Relaxed crystal structures

Ga(HF2)F2 (Immm), relaxed in r2SCAN+rVV10:
{"group": "Immm", "cell": {"a": 2.907, "b": 5.997, "c": 7.828}, "sites": [["Ga", "2a", 0, 0, 0], ["H", "2d", 0.5, 0, 0.5], ["F", "4g", 0, 0.3124, 0], ["F", "4j", 0.5, 0, 0.1572]]}

Ga(HF2)F2 (P21/c), relaxed in r2SCAN+rVV10:
{"group": "P2_1/c", "cell": {"a": 5.254, "b": 4.896, "c": 5.193, "beta": 109.61}, "sites": [["Ga", "2a", 0, 0, 0], ["H", "2b", 0.5, 0, 0], ["F", "4e", 0.3618, 0.115, 0.0909], ["F", "4e", 0.9111, 0.185, 0.6614]]}

Ga(HF2)F2 (P21/c), relaxed in r2SCAN+rVV10:
{"group": "P2_1/c", "cell": {"a": 7.227, "b": 5.092, "c": 7.152, "beta": 107.02}, "sites": [["Ga", "4e", 0.1829, 0.2501, 0.8161], ["H", "2b", 0.5, 0, 0], ["H", "2d", 0.5, 0, 0.5], ["F", "4e", 0.3383, 0.5381, 0.935], ["F", "4e", 0.4158, 0.0622, 0.8457], ["F", "4e", 0.1835, 0.1306, 0.0673], ["F", "4e", 0.042, 0.9479, 0.7046]]}

Ga(HF2)F2 (P-1), relaxed in r2SCAN+rVV10:
{"group": "P-1", "cell": {"a": 28.921, "b": 4.869, "c": 5.186, "alpha": 89.99, "beta": 92.15, "gamma": 89.83}, "sites": [["Ga", "2i", 0.061, 0.2489, 0.2313], ["Ga", "2i", 0.1832, 0.2472, 0.1937], ["Ga", "2i", 0.3047, 0.2462, 0.1576], ["Ga", "2i", 0.9385, 0.2512, 0.2687], ["Ga", "2i", 0.8158, 0.2528, 0.3062], ["Ga", "2i", 0.6925, 0.2547, 0.3433], ["F", "2i", -0.0002, 0.1199, 0.2499], ["F", "2i", 0.1222, 0.3788, 0.2124], ["F", "2i", 0.8773, 0.3815, 0.2873], ["F", "2i", 0.2442, 0.1134, 0.175], ["F", "2i", 0.7543, 0.1266, 0.3245], ["F", "2i", 0.0453, 0.4344, 0.9206], ["F", "2i", 0.0772, 0.0639, 0.5416], ["F", "2i", 0.0772, 0.934, 0.0419], ["F", "2i", 0.0453, 0.5643, 0.421], ["F", "2i", 0.1678, 0.0621, 0.8827], ["F", "2i", 0.1997, 0.4315, 0.5038], ["F", "2i", 0.1997, 0.5612, 0.0046], ["F", "2i", 0.1677, 0.9322, 0.384], ["F", "2i", 0.2903, 0.4315, 0.8468], ["F", "2i", 0.3218, 0.0666, 0.4662], ["F", "2i", 0.3225, 0.9363, 0.9684], ["F", "2i", 0.2902, 0.5639, 0.3421], ["F", "2i", 0.3683, 0.3743, 0.1353], ["F", "2i", 0.4129, 0.1298, 0.8482], ["F", "2i", 0.4562, 0.3836, 0.5472], ["F", "2i", 0.4999, 0.1157, 0.25], ["F", "2i", 0.5443, 0.3827, 0.9552], ["F", "2i", 0.5859, 0.1235, 0.6484], ["F", "2i", 0.6325, 0.3737, 0.3667], ["H", "2i", 0.3885, 0.2744, 0.0061], ["H", "2i", 0.4303, 0.2369, 0.7212], ["H", "2i", 0.4738, 0.272, 0.4271], ["H", "2i", 0.5179, 0.2246, 0.1303], ["H", "2i", 0.5615, 0.2747, 0.8288], ["H", "2i", 0.605, 0.2341, 0.5288]]}

Ga(HF2)F2 (P21/m), relaxed in r2SCAN+rVV10:
{"group": "P2_1/m", "cell": {"a": 7.429, "b": 7.098, "c": 5.404, "beta": 110.11}, "sites": [["Ga", "2a", 0, 0, 0], ["Ga", "2b", 0.5, 0, 0], ["F", "4f", 0.0849, 0.0906, 0.3478], ["F", "4f", 0.5892, 0.0906, 0.3481], ["H", "2e", 0.0877, 0.25, 0.3614], ["H", "2e", 0.5929, 0.25, 0.3607], ["F", "2e", 0.01, 0.25, 0.8761], ["F", "2e", 0.428, 0.25, 0.8764], ["F", "4f", 0.2562, 0.9572, 0.0244]]}

Ga(HF2)F2 (Cc), relaxed in r2SCAN+rVV10:
{"group": "Cc", "cell": {"a": 5.697, "b": 8.833, "c": 5.42, "beta": 119.49}, "sites": [["Ga", "4a", 0, 0.8683, 0], ["F", "4a", 0.3395, 0.9658, 0.1515], ["F", "4a", 0.1239, 0.7355, 0.8132], ["F", "4a", 0.8742, 0.9931, 0.1894], ["F", "4a", 0.6654, 0.7661, 0.8194], ["H", "4a", 0.496, 0.8714, 0.2316]]}

Ga(HF2)F2 (Imma), relaxed in r2SCAN+rVV10:
{"group": "Imma", "cell": {"a": 5.344, "b": 7.732, "c": 5.325}, "sites": [["Ga", "4a", 0, 0, 0], ["H", "4e", 0, 0.25, 0.3595], ["F", "4e", 0, 0.25, 0.0331], ["F", "4e", 0, 0.25, 0.5347], ["F", "8g", 0.25, 0.004, 0.25]]}

Ga(HF2)F2 (R3c), relaxed in r2SCAN+rVV10:
{"group": "R3c", "cell": {"a": 10.009, "c": 12.72}, "sites": [["Ga", "18b", 0.4883, 0.0083, 0], ["F", "18b", 0.6849, -0.016, 0.2556], ["F", "18b", 0.1931, 0.0101, 0.2559], ["F", "18b", 0.0562, 0.1807, 0.9306], ["F", "18b", 0.1663, 0.1616, 0.0839], ["H", "18b", 0.111, 0.1732, -0.0003]]}

Ga(HF2)F2 (P21/c), relaxed in r2SCAN+rVV10:
{"group": "P2_1/c", "cell": {"a": 24.044, "b": 4.871, "c": 5.181, "beta": 92.99}, "sites": [["Ga", "2a", 0, 0, 0], ["Ga", "4e", 0.1474, 0, 0.099], ["Ga", "4e", 0.2948, 0.4994, 0.6973], ["H", "2b", 0.5, 0, 0], ["H", "4e", 0.3975, 0.0054, 0.4041], ["H", "4e", 0.4488, 0.0059, 0.701], ["F", "4e", 0.0192, 0.6849, 0.1973], ["F", "4e", 0.0737, 0.13, 0.0495], ["F", "4e", 0.1282, 0.6849, 0.9017], ["F", "4e", 0.1666, 0.1849, 0.7963], ["F", "4e", 0.2211, 0.6297, 0.6484], ["F", "4e", 0.2756, 0.1835, 0.5024], ["F", "4e", 0.314, 0.6842, 0.3946], ["F", "4e", 0.3689, 0.1219, 0.2513], ["F", "4e", 0.4239, 0.6165, 0.0451], ["F", "4e", 0.4739, 0.1261, 0.8532]]}
